Relaxed structures from a DFT study of an adatom of F on free-standing monolayer 1T-PtS2

They can include metastable forms and reference structures, such as a clean host or a free molecule. Learned potentials proposed many of the starting structures, and made any amorphous part.

A slab (FPt25S50, charge -1), relaxed in HSE06:
76
Lattice="17.6268 0 0 -8.8134 15.2653 0 0 0 18" pbc="T T F"
S 3.74 4.195 6.978
S 5.278 1.016 7.139
S 7.087 4.079 7.147
S 1.756 7.116 7.138
S 5.313 7.151 7.147
S -0.013 10.171 7.149
S -1.775 13.222 7.149
S 1.701 0.991 7.195
S 8.815 1.022 7.16
S 12.344 1.012 7.197
S -0.054 4.031 7.195
S 10.574 4.08 7.169
S 14.112 4.053 7.212
S -1.781 7.116 7.17
S 8.831 7.134 7.171
S 12.34 7.119 7.185
S -3.536 10.171 7.168
S 3.53 10.176 7.16
S 7.058 10.17 7.17
S 10.572 10.18 7.185
S -5.304 13.218 7.171
S 1.758 13.227 7.16
S 5.286 13.237 7.197
S 8.804 13.248 7.213
S 15.856 1.013 7.261
Pt 1.734 3.037 8.313
Pt 5.3 3.066 8.339
Pt 3.542 6.11 8.339
Pt 3.512 0.007 8.376
Pt 7.041 0 8.369
Pt 12.332 3.047 8.41
Pt 8.814 3.052 8.393
Pt -0.001 6.091 8.376
Pt 7.058 6.11 8.375
Pt 10.577 6.106 8.406
Pt 14.102 6.099 8.415
Pt -1.766 9.154 8.387
Pt 1.758 9.151 8.368
Pt 5.287 9.16 8.393
Pt 8.813 9.16 8.407
Pt 12.337 9.158 8.404
Pt -3.532 12.212 8.387
Pt -0.009 12.207 8.376
Pt 3.515 12.207 8.396
Pt 7.042 12.209 8.411
Pt 10.571 12.216 8.415
Pt 1.753 15.259 8.396
Pt 15.852 3.04 8.479
Pt 5.275 15.258 8.451
Pt 8.796 15.261 8.479
S 3.51 2.074 9.53
S 1.788 5.057 9.53
S 7.044 2.021 9.608
S 10.569 2.022 9.63
S -1.753 5.104 9.646
S 5.287 5.088 9.565
S 8.808 5.085 9.617
S 12.333 5.081 9.638
S -3.523 8.143 9.625
S 0.005 8.136 9.597
S 3.51 8.143 9.608
S 7.045 8.139 9.617
S 10.577 8.142 9.635
S -5.286 11.195 9.625
S -1.764 11.194 9.607
S 1.748 11.184 9.602
S 5.273 11.195 9.63
S 8.804 11.193 9.638
S -7.032 14.248 9.647
S -0.016 14.24 9.602
S 3.494 14.229 9.639
S -3.527 14.255 9.597
S 14.052 2.034 9.674
S 7.024 14.206 9.675
S -0.053 2.005 9.778
F 16.427 1.343 11.022

A slab (FPt25S50, net moment 1 μB), relaxed in HSE06:
76
Lattice="17.6268 0 0 -8.8134 15.2653 0 0 0 18" pbc="T T F"
S 3.634 4.134 6.965
S 7.077 4.078 7.026
S 5.307 7.143 7.026
S 8.835 7.137 7.048
S 5.269 1.008 7.064
S 8.809 1.012 7.059
S 12.337 1.007 7.091
S 10.584 4.075 7.057
S 14.13 4.053 7.122
S -1.766 7.109 7.102
S 1.744 7.112 7.064
S 12.356 7.121 7.086
S -3.528 10.175 7.088
S -0.013 10.17 7.075
S 3.518 10.176 7.059
S 7.058 10.181 7.057
S 10.582 10.193 7.086
S -5.303 13.234 7.102
S -1.776 13.222 7.075
S 1.751 13.223 7.073
S 5.277 13.234 7.091
S 8.812 13.264 7.122
S 1.712 1.021 7.156
S 15.843 1.005 7.161
S -0.023 4.025 7.156
Pt 3.516 0.008 8.325
Pt 7.041 0 8.287
Pt 12.326 3.048 8.305
Pt 1.809 3.08 8.286
Pt 5.307 3.068 8.25
Pt 8.814 3.054 8.275
Pt 0.002 6.094 8.325
Pt 3.547 6.115 8.25
Pt 7.064 6.114 8.254
Pt 10.58 6.107 8.29
Pt 14.103 6.1 8.33
Pt -5.288 9.159 8.31
Pt -1.766 9.153 8.312
Pt 1.758 9.151 8.287
Pt 5.289 9.159 8.275
Pt 8.816 9.162 8.29
Pt -3.532 12.212 8.312
Pt -0.011 12.206 8.298
Pt 3.511 12.202 8.299
Pt 7.04 12.204 8.305
Pt 10.571 12.217 8.33
Pt 5.258 15.248 8.349
Pt 1.747 15.258 8.299
Pt 15.836 3.028 8.407
Pt 8.777 15.253 8.407
S 7.047 2.042 9.498
S 10.559 2.033 9.516
S 3.556 2.072 9.502
S 1.81 5.096 9.502
S 5.307 5.1 9.473
S 8.809 5.09 9.496
S 12.323 5.082 9.535
S -3.531 8.14 9.54
S 0.007 8.141 9.528
S 3.529 8.135 9.498
S 7.05 8.137 9.495
S 10.57 8.138 9.523
S -5.292 11.191 9.54
S -1.767 11.192 9.53
S 1.753 11.182 9.517
S 5.278 11.181 9.516
S 8.8 11.184 9.535
S -0.016 14.246 9.517
S 3.487 14.226 9.543
S -3.522 14.254 9.528
S 14.03 2.022 9.581
S -1.763 5.098 9.582
S -7.043 14.243 9.582
S 7.004 14.193 9.581
S -0.148 1.95 9.716
F 16.621 1.455 11.035

A slab (FPt25S50, charge +1), relaxed in rev-vdW-DF2:
76
Lattice="17.756 0 0 -8.878 15.3771 0 0 0 18" pbc="T T F"
S 7.099 4.094 7.033
S 10.657 4.094 7.032
S 5.319 7.177 7.032
S 8.878 7.176 7.018
S 12.437 7.177 7.032
S 7.098 10.258 7.033
S 10.658 10.258 7.033
S 1.794 1.014 7.057
S 5.326 1.015 7.063
S 8.878 1.014 7.056
S 12.43 1.015 7.062
S 15.962 1.014 7.057
S 0 4.122 7.056
S 3.542 4.095 7.058
S 14.214 4.095 7.057
S -1.767 7.18 7.062
S 1.767 7.181 7.062
S -3.542 10.257 7.055
S 0 10.255 7.072
S 3.542 10.257 7.056
S -5.319 13.332 7.063
S -1.772 13.325 7.072
S 1.772 13.325 7.072
S 5.319 13.332 7.063
S 8.878 13.338 7.059
Pt 7.105 -0.001 8.31
Pt 10.651 -0.001 8.31
Pt 1.807 3.094 8.326
Pt 5.337 3.078 8.292
Pt 8.878 3.076 8.283
Pt 12.419 3.078 8.292
Pt 15.949 3.094 8.325
Pt 0 6.162 8.32
Pt 3.558 6.158 8.292
Pt 7.105 6.152 8.269
Pt 10.651 6.152 8.269
Pt 14.198 6.158 8.292
Pt -5.327 9.226 8.283
Pt -1.776 9.229 8.31
Pt 1.776 9.229 8.31
Pt 5.327 9.226 8.283
Pt 8.878 9.223 8.269
Pt -3.549 12.3 8.31
Pt 0 12.302 8.319
Pt 3.549 12.3 8.311
Pt 7.099 12.292 8.293
Pt 10.657 12.292 8.293
Pt 8.878 15.341 8.326
Pt -5.317 15.371 8.32
Pt 5.317 15.371 8.32
S -0.001 2.051 9.355
S 7.105 2.063 9.537
S 10.651 2.063 9.537
S 5.34 5.134 9.531
S 8.878 5.133 9.515
S 12.415 5.134 9.53
S -3.563 8.197 9.537
S 3.563 8.197 9.537
S 7.109 8.197 9.516
S 10.647 8.197 9.516
S -5.336 11.268 9.537
S 5.336 11.268 9.537
S 8.878 11.261 9.531
S 3.576 2.056 9.566
S 14.18 2.056 9.565
S -1.793 5.145 9.565
S 1.793 5.145 9.565
S 0 8.204 9.561
S -1.78 11.274 9.559
S 1.78 11.274 9.56
S -7.094 14.328 9.566
S 7.095 14.328 9.566
S -3.548 14.35 9.561
S 0 14.357 9.56
S 3.548 14.35 9.561
F -0.003 2.051 10.982

A slab (FPt64S128, charge +1), relaxed in r2SCAN+rVV10:
193
Lattice="28.1884 0 0 -14.0942 24.4119 0 0 0 18" pbc="T T F"
S 10.57 4.063 7.048
S 14.094 4.063 7.046
S 17.618 4.063 7.047
S 8.808 7.12 7.04
S 12.332 7.118 7.035
S 15.856 7.118 7.035
S 19.381 7.12 7.039
S 7.042 10.174 7.048
S 10.568 10.173 7.035
S 14.094 10.172 7.031
S 17.62 10.173 7.035
S 21.146 10.174 7.047
S 8.804 13.226 7.046
S 12.33 13.225 7.035
S 15.858 13.225 7.035
S 19.385 13.226 7.046
S 10.566 16.278 7.048
S 14.094 16.276 7.04
S 17.622 16.278 7.048
S 1.779 1.007 7.067
S 5.285 1.01 7.075
S 8.808 1.01 7.065
S 12.332 1.011 7.061
S 15.856 1.011 7.061
S 19.38 1.01 7.065
S 22.904 1.009 7.076
S 26.408 1.007 7.069
S -0.001 4.09 7.069
S 3.515 4.064 7.075
S 7.045 4.065 7.054
S 21.144 4.064 7.053
S 24.676 4.062 7.074
S -1.755 7.123 7.076
S 1.755 7.123 7.076
S 5.28 7.12 7.054
S 22.908 7.12 7.053
S -3.517 10.175 7.065
S 0 10.175 7.077
S 3.517 10.175 7.065
S -5.28 13.226 7.061
S -1.759 13.226 7.074
S 1.759 13.226 7.074
S 5.28 13.226 7.061
S -7.042 16.278 7.061
S -3.52 16.277 7.073
S 0 16.276 7.078
S 3.52 16.277 7.073
S 7.042 16.278 7.062
S -8.803 19.33 7.065
S -5.282 19.327 7.074
S -1.76 19.325 7.078
S 1.76 19.325 7.078
S 5.282 19.327 7.075
S 8.803 19.33 7.066
S 12.33 19.33 7.055
S 15.858 19.33 7.054
S -10.565 22.382 7.075
S -7.044 22.376 7.076
S -3.523 22.374 7.074
S 0 22.373 7.073
S 3.523 22.374 7.074
S 7.044 22.376 7.077
S 10.565 22.382 7.077
S 14.094 22.387 7.075
Pt 7.053 -0.002 8.319
Pt 10.573 -0.001 8.313
Pt 14.094 0 8.312
Pt 17.615 -0.001 8.314
Pt 21.135 -0.002 8.321
Pt 1.793 3.07 8.338
Pt 5.298 3.054 8.31
Pt 8.814 3.052 8.301
Pt 12.334 3.052 8.297
Pt 15.854 3.052 8.297
Pt 19.374 3.052 8.3
Pt 22.891 3.054 8.31
Pt 26.395 3.07 8.341
Pt 0 6.116 8.333
Pt 3.532 6.112 8.311
Pt 7.053 6.107 8.294
Pt 10.573 6.104 8.286
Pt 14.094 6.104 8.283
Pt 17.615 6.104 8.285
Pt 21.135 6.107 8.293
Pt 24.656 6.112 8.31
Pt -5.289 9.159 8.3
Pt -1.763 9.161 8.32
Pt 1.763 9.161 8.32
Pt 5.289 9.159 8.301
Pt 8.811 9.156 8.286
Pt 12.333 9.155 8.278
Pt 15.855 9.155 8.278
Pt 19.377 9.156 8.285
Pt -7.048 12.207 8.297
Pt -3.524 12.209 8.314
Pt 0 12.21 8.323
Pt 3.524 12.209 8.314
Pt 7.048 12.207 8.298
Pt 10.571 12.206 8.284
Pt 14.094 12.205 8.278
Pt 17.617 12.206 8.283
Pt -8.808 15.256 8.297
Pt -5.285 15.258 8.312
Pt -1.762 15.259 8.323
Pt 1.762 15.259 8.323
Pt 5.285 15.258 8.312
Pt 8.808 15.256 8.298
Pt 12.332 15.254 8.286
Pt 15.856 15.254 8.286
Pt -10.569 18.304 8.301
Pt -7.045 18.307 8.313
Pt -3.523 18.308 8.322
Pt 0 18.309 8.326
Pt 3.522 18.308 8.323
Pt 7.045 18.307 8.314
Pt 10.569 18.304 8.302
Pt 14.094 18.302 8.294
Pt 12.329 21.349 8.312
Pt 15.86 21.348 8.311
Pt -8.804 21.356 8.32
Pt -5.282 21.359 8.322
Pt -1.761 21.36 8.322
Pt 1.761 21.36 8.323
Pt 5.282 21.359 8.323
Pt 8.804 21.356 8.321
Pt -10.56 24.406 8.332
Pt 10.559 24.405 8.334
Pt 14.094 24.376 8.339
S 0.001 2.034 9.367
S 10.572 2.041 9.549
S 14.094 2.041 9.548
S 17.616 2.042 9.55
S 8.814 5.092 9.539
S 12.334 5.091 9.535
S 15.855 5.092 9.534
S 19.374 5.092 9.538
S 7.055 8.139 9.539
S 10.575 8.139 9.529
S 14.094 8.14 9.525
S 17.614 8.139 9.528
S 21.133 8.139 9.538
S -5.293 11.187 9.55
S 5.292 11.187 9.55
S 8.815 11.187 9.535
S 12.335 11.188 9.525
S 15.854 11.188 9.525
S 19.374 11.187 9.534
S -7.053 14.237 9.548
S 7.053 14.237 9.549
S 10.575 14.236 9.535
S 14.094 14.236 9.529
S 17.614 14.236 9.535
S -8.814 17.287 9.549
S 12.335 17.284 9.539
S 15.853 17.284 9.539
S 3.546 2.039 9.58
S 7.052 2.042 9.555
S 21.137 2.043 9.555
S 24.642 2.038 9.582
S -1.777 5.104 9.582
S 1.776 5.103 9.581
S 5.298 5.093 9.553
S 22.89 5.093 9.552
S -3.533 8.137 9.554
S 0 8.143 9.573
S 3.533 8.138 9.555
S -1.766 11.19 9.566
S 1.766 11.19 9.566
S -3.528 14.239 9.563
S 0 14.241 9.57
S 3.528 14.239 9.563
S -5.289 17.289 9.562
S -1.763 17.291 9.57
S 1.763 17.291 9.57
S 5.289 17.289 9.563
S 8.814 17.287 9.55
S -10.575 20.335 9.555
S -7.048 20.339 9.565
S -3.524 20.343 9.569
S 0 20.345 9.57
S 3.523 20.343 9.57
S 7.048 20.339 9.566
S 10.575 20.335 9.556
S 14.094 20.328 9.553
S -12.325 23.373 9.58
S -8.804 23.392 9.572
S -5.282 23.398 9.565
S -1.761 23.399 9.562
S 1.761 23.399 9.563
S 5.282 23.398 9.566
S 8.804 23.392 9.573
S 12.325 23.374 9.582
F 0.003 2.034 10.969

A slab (FPt25S50, net moment 1 μB), relaxed in rev-vdW-DF2:
76
Lattice="17.756 0 0 -8.878 15.3771 0 0 0 18" pbc="T T F"
S 5.311 1.017 7.033
S 8.874 1.021 7.032
S 7.122 4.105 7.005
S 10.656 4.104 7.029
S 3.639 4.151 6.957
S 1.76 7.166 7.034
S 5.34 7.189 7.004
S 8.894 7.184 7.021
S -0.01 10.246 7.043
S 3.545 10.25 7.03
S 7.106 10.251 7.024
S 10.657 10.263 7.048
S -1.785 13.321 7.043
S 1.767 13.322 7.042
S 1.739 1.033 7.103
S 12.428 1.016 7.057
S 15.962 1.016 7.108
S -0.012 4.065 7.106
S 14.226 4.087 7.08
S -1.778 7.163 7.065
S 12.442 7.172 7.051
S -3.553 10.25 7.051
S -5.338 13.332 7.062
S 5.317 13.332 7.054
S 8.877 13.352 7.074
Pt 5.337 3.087 8.249
Pt 3.566 6.154 8.249
Pt 3.544 0.006 8.306
Pt 7.094 0 8.278
Pt 1.808 3.094 8.284
Pt 8.877 3.075 8.271
Pt 12.419 3.072 8.291
Pt 0.001 6.142 8.309
Pt 14.206 6.145 8.312
Pt 7.111 6.156 8.252
Pt 10.656 6.151 8.281
Pt -5.327 9.226 8.294
Pt -1.779 9.222 8.297
Pt 1.771 9.219 8.278
Pt 5.326 9.225 8.268
Pt 8.879 9.227 8.277
Pt -3.557 12.301 8.296
Pt -0.008 12.297 8.287
Pt 3.541 12.294 8.286
Pt 7.094 12.295 8.285
Pt 10.649 12.305 8.307
Pt 1.764 15.372 8.288
Pt 5.306 15.365 8.328
Pt 15.962 3.057 8.37
Pt 8.853 15.37 8.365
S 10.64 2.05 9.527
S 3.571 2.077 9.519
S 7.094 2.056 9.512
S 1.809 5.129 9.52
S 5.341 5.134 9.494
S 8.873 5.127 9.511
S 12.416 5.12 9.541
S -3.556 8.2 9.545
S 0.004 8.201 9.536
S 3.552 8.191 9.511
S 7.101 8.197 9.509
S 10.649 8.199 9.531
S -5.331 11.274 9.542
S -1.78 11.275 9.537
S 1.769 11.266 9.527
S 5.321 11.265 9.523
S 8.867 11.269 9.536
S 3.523 14.335 9.548
S -3.55 14.356 9.535
S -0.013 14.351 9.528
S 14.149 2.044 9.576
S -1.775 5.133 9.579
S -7.096 14.348 9.574
S 7.07 14.306 9.572
S -0.104 1.989 9.663
F 16.733 1.454 11.043

A slab (FPt64S128, net moment 1 μB), relaxed in r2SCAN+rVV10:
193
Lattice="28.1884 0 0 -14.0942 24.4119 0 0 0 18" pbc="T T F"
S 5.264 1.006 7.037
S 8.802 1.01 7.009
S 12.331 1.011 7.003
S 15.858 1.013 7.015
S 19.383 1.014 7.041
S 3.606 4.116 6.957
S 7.063 4.069 6.982
S 10.577 4.065 6.985
S 14.101 4.067 6.997
S 17.624 4.068 7.022
S 1.742 7.107 7.037
S 5.294 7.133 6.982
S 8.821 7.127 6.971
S 12.344 7.124 6.983
S 15.868 7.123 7.008
S 19.391 7.12 7.04
S -0.011 10.163 7.042
S 3.515 10.169 7.008
S 7.048 10.179 6.985
S 10.58 10.18 6.983
S 14.107 10.179 7.002
S 17.63 10.176 7.03
S -1.769 13.217 7.043
S 1.752 13.219 7.021
S 5.28 13.225 7.003
S 8.811 13.23 6.998
S 12.341 13.232 7.009
S 15.865 13.232 7.03
S 19.385 13.227 7.047
S -3.53 16.271 7.043
S -0.009 16.27 7.028
S 3.517 16.274 7.017
S 7.045 16.278 7.015
S 10.574 16.28 7.023
S 14.1 16.285 7.042
S -5.294 19.323 7.043
S -1.77 19.321 7.029
S 1.756 19.323 7.024
S 5.282 19.326 7.03
S 8.808 19.33 7.042
S -7.061 22.372 7.043
S -3.532 22.371 7.021
S -0.004 22.372 7.017
S 3.522 22.374 7.029
S 1.722 1.024 7.131
S 22.906 1.008 7.084
S 26.41 1.007 7.141
S -0.014 4.03 7.13
S 21.145 4.07 7.051
S 24.687 4.053 7.109
S -1.765 7.103 7.083
S 22.916 7.109 7.073
S -3.524 10.163 7.061
S 21.15 10.168 7.053
S -5.286 13.22 7.052
S -7.05 16.276 7.052
S 17.619 16.284 7.054
S -8.817 19.33 7.062
S 12.336 19.328 7.052
S 15.853 19.343 7.075
S -10.587 22.383 7.085
S 7.045 22.376 7.055
S 10.565 22.384 7.084
S 14.092 22.404 7.11
Pt 5.301 3.065 8.244
Pt 8.815 3.054 8.24
Pt 12.334 3.052 8.241
Pt 3.543 6.109 8.244
Pt 7.061 6.111 8.221
Pt 10.578 6.106 8.224
Pt 14.097 6.104 8.241
Pt 5.29 9.159 8.24
Pt 8.815 9.159 8.224
Pt 12.337 9.157 8.234
Pt 7.048 12.207 8.241
Pt 10.573 12.207 8.242
Pt 3.519 0.008 8.326
Pt 7.044 0.003 8.273
Pt 10.568 0 8.256
Pt 14.09 -0.001 8.257
Pt 22.892 3.048 8.318
Pt 1.801 3.074 8.303
Pt 15.854 3.051 8.257
Pt 19.373 3.05 8.285
Pt -3.521 6.096 8.338
Pt 0.005 6.095 8.325
Pt 17.617 6.103 8.269
Pt 21.14 6.101 8.303
Pt -1.761 9.15 8.308
Pt -5.284 9.15 8.309
Pt 1.763 9.15 8.272
Pt 15.859 9.156 8.259
Pt 19.381 9.154 8.288
Pt -7.047 12.205 8.297
Pt -3.524 12.203 8.298
Pt -0.001 12.202 8.28
Pt 3.522 12.204 8.255
Pt 14.097 12.208 8.259
Pt 17.619 12.207 8.282
Pt -8.81 15.259 8.298
Pt -5.287 15.256 8.295
Pt -1.765 15.255 8.284
Pt 1.758 15.254 8.267
Pt 5.282 15.255 8.257
Pt 8.807 15.256 8.258
Pt 12.332 15.257 8.27
Pt 15.856 15.259 8.289
Pt -10.573 18.312 8.311
Pt -7.05 18.31 8.299
Pt -3.527 18.308 8.284
Pt -0.005 18.306 8.273
Pt 3.517 18.305 8.269
Pt 7.041 18.304 8.275
Pt 10.566 18.304 8.286
Pt 14.092 18.309 8.305
Pt -12.337 21.365 8.339
Pt -8.812 21.364 8.309
Pt -5.289 21.361 8.281
Pt -1.767 21.359 8.268
Pt 1.755 21.357 8.269
Pt 5.276 21.355 8.285
Pt 8.797 21.352 8.308
Pt 12.323 21.352 8.32
Pt 3.516 24.409 8.274
Pt 7.034 24.406 8.307
Pt 26.41 3.033 8.402
Pt 10.549 24.399 8.36
Pt 14.07 24.406 8.402
S 7.055 2.048 9.5
S 10.573 2.04 9.492
S 14.088 2.036 9.497
S 17.603 2.033 9.518
S 21.119 2.033 9.548
S 3.557 2.069 9.532
S 1.808 5.098 9.532
S 5.313 5.102 9.481
S 8.818 5.095 9.472
S 12.331 5.089 9.48
S 15.847 5.086 9.501
S 19.366 5.084 9.531
S 0.015 8.144 9.545
S 3.539 8.137 9.499
S 7.059 8.141 9.472
S 10.573 8.139 9.47
S 14.089 8.136 9.489
S 17.609 8.135 9.518
S 21.134 8.136 9.548
S -5.287 11.189 9.548
S -1.756 11.191 9.541
S 1.771 11.187 9.514
S 5.291 11.188 9.491
S 8.811 11.186 9.48
S 12.329 11.184 9.489
S 15.85 11.185 9.513
S 19.374 11.187 9.536
S -7.049 14.239 9.543
S -3.522 14.241 9.539
S 0.003 14.239 9.523
S 3.525 14.235 9.505
S 7.045 14.234 9.497
S 10.566 14.232 9.502
S 14.088 14.233 9.519
S 17.614 14.236 9.537
S -8.809 17.29 9.549
S -5.284 17.293 9.539
S -1.762 17.291 9.526
S 1.758 17.287 9.515
S 5.278 17.282 9.513
S 8.801 17.28 9.519
S 12.324 17.28 9.533
S 15.852 17.286 9.55
S -7.042 20.346 9.542
S -3.523 20.347 9.523
S -0.006 20.343 9.515
S 3.511 20.336 9.521
S 7.03 20.329 9.536
S 10.559 20.325 9.549
S -8.795 23.404 9.546
S -5.282 23.404 9.514
S -1.765 23.398 9.505
S 1.75 23.393 9.512
S 5.264 23.388 9.536
S 24.607 2.029 9.608
S -1.756 5.097 9.606
S 22.888 5.082 9.568
S -3.523 8.14 9.565
S -10.568 20.342 9.566
S 14.083 20.332 9.57
S 12.299 23.347 9.609
S -12.319 23.394 9.607
S 8.775 23.375 9.575
S -0.104 1.974 9.696
F 27.19 1.458 11.043

A slab (FPt25S50, charge -1), relaxed in r2SCAN+rVV10:
76
Lattice="17.6178 0 0 -8.8089 15.2574 0 0 0 18" pbc="T T F"
S 1.753 1.018 7.141
S 5.289 1.024 7.125
S 8.815 1.024 7.124
S 12.351 1.018 7.14
S -0.003 4.061 7.141
S 3.576 4.099 7.092
S 7.052 4.072 7.127
S 10.53 4.098 7.091
S 14.109 4.061 7.14
S -1.756 7.121 7.123
S 1.769 7.12 7.125
S 5.291 7.123 7.127
S 8.814 7.123 7.127
S 12.336 7.12 7.124
S 7.052 10.122 7.091
S -3.519 10.175 7.116
S 0.006 10.174 7.117
S 3.532 10.174 7.125
S 10.572 10.174 7.124
S -5.282 13.228 7.123
S -1.757 13.227 7.117
S 1.769 13.227 7.123
S 5.295 13.239 7.14
S 8.809 13.24 7.14
S 15.861 1.02 7.177
Pt 0.003 0.005 8.406
Pt 3.525 0.004 8.371
Pt 7.052 0.003 8.366
Pt 10.58 0.004 8.371
Pt 14.102 0.005 8.406
Pt -1.757 3.052 8.406
Pt 1.76 3.051 8.356
Pt 5.291 3.056 8.371
Pt 8.813 3.056 8.37
Pt 12.344 3.051 8.354
Pt -3.517 6.103 8.37
Pt 0.004 6.102 8.372
Pt 3.53 6.106 8.371
Pt 7.052 6.106 8.37
Pt 10.575 6.106 8.369
Pt -5.28 9.157 8.365
Pt -1.757 9.157 8.364
Pt 1.767 9.157 8.366
Pt 5.291 9.156 8.37
Pt 8.813 9.156 8.369
Pt -7.044 12.212 8.37
Pt -3.519 12.209 8.364
Pt 0.006 12.21 8.364
Pt 3.531 12.212 8.371
Pt 7.052 12.217 8.354
S 0.015 2.043 9.648
S 3.521 2.042 9.606
S 7.052 2.028 9.623
S 10.583 2.042 9.605
S 14.088 2.044 9.646
S -1.757 5.098 9.627
S 1.767 5.08 9.607
S 5.289 5.088 9.614
S 8.816 5.088 9.613
S 12.337 5.081 9.605
S -3.518 8.143 9.61
S 0.004 8.143 9.611
S 3.521 8.145 9.623
S 7.053 8.142 9.614
S 10.584 8.145 9.622
S -5.277 11.191 9.61
S -1.756 11.192 9.608
S 1.764 11.192 9.611
S 5.298 11.196 9.605
S 8.807 11.195 9.605
S -7.034 14.238 9.627
S -3.516 14.241 9.611
S 0.004 14.241 9.611
S 3.521 14.239 9.626
S 7.053 14.231 9.646
F 15.859 1.021 10.909

A slab (FPt25S50, charge -1), relaxed in rev-vdW-DF2:
76
Lattice="17.756 0 0 -8.878 15.3771 0 0 0 18" pbc="T T F"
S 5.314 1.024 7.126
S 8.877 1.029 7.112
S 12.431 1.029 7.113
S 15.993 1.025 7.127
S 0.007 4.09 7.127
S 3.544 4.09 7.126
S 7.15 4.128 7.078
S 10.655 4.101 7.116
S 14.161 4.126 7.082
S -1.778 7.173 7.113
S 1.775 7.174 7.11
S 5.33 7.173 7.112
S 8.879 7.176 7.116
S 12.429 7.175 7.116
S 10.654 10.199 7.08
S -3.555 10.25 7.112
S -0.001 10.251 7.104
S 3.552 10.251 7.104
S 7.107 10.251 7.112
S -5.332 13.338 7.125
S -1.777 13.328 7.11
S 1.776 13.328 7.104
S 5.329 13.328 7.11
S 8.883 13.339 7.126
S 1.775 1.025 7.157
Pt -1.769 3.072 8.343
Pt 5.32 3.072 8.34
Pt -7.102 12.309 8.341
Pt 0.003 0.001 8.388
Pt 3.549 0.001 8.386
Pt 7.099 0.001 8.356
Pt 10.654 0 8.353
Pt 14.208 0.001 8.358
Pt 1.776 3.073 8.387
Pt 8.879 3.077 8.358
Pt 12.429 3.077 8.359
Pt 0.001 6.148 8.358
Pt 3.55 6.147 8.356
Pt -3.552 6.151 8.359
Pt 7.104 6.151 8.357
Pt 10.654 6.151 8.359
Pt -5.327 9.225 8.358
Pt -1.776 9.226 8.353
Pt 1.776 9.226 8.351
Pt 5.327 9.226 8.352
Pt 8.879 9.225 8.358
Pt -3.554 12.304 8.357
Pt -0.001 12.302 8.351
Pt 3.552 12.302 8.351
Pt 7.105 12.304 8.357
S 10.653 2.041 9.61
S -0.002 2.052 9.634
S 3.553 2.051 9.634
S 7.094 2.056 9.591
S 14.213 2.055 9.594
S -1.776 5.117 9.594
S 1.776 5.133 9.611
S 5.327 5.116 9.591
S 8.876 5.125 9.601
S 12.431 5.125 9.602
S -3.543 8.206 9.61
S 0.001 8.204 9.597
S 3.551 8.203 9.596
S 7.094 8.206 9.609
S 10.654 8.204 9.601
S -5.335 11.281 9.592
S -1.773 11.277 9.597
S 1.776 11.277 9.595
S 5.325 11.276 9.597
S 8.886 11.281 9.592
S -7.102 14.348 9.633
S -3.545 14.349 9.61
S 3.55 14.35 9.597
S 7.096 14.348 9.611
S 0.001 14.35 9.597
F 1.791 1.03 10.922
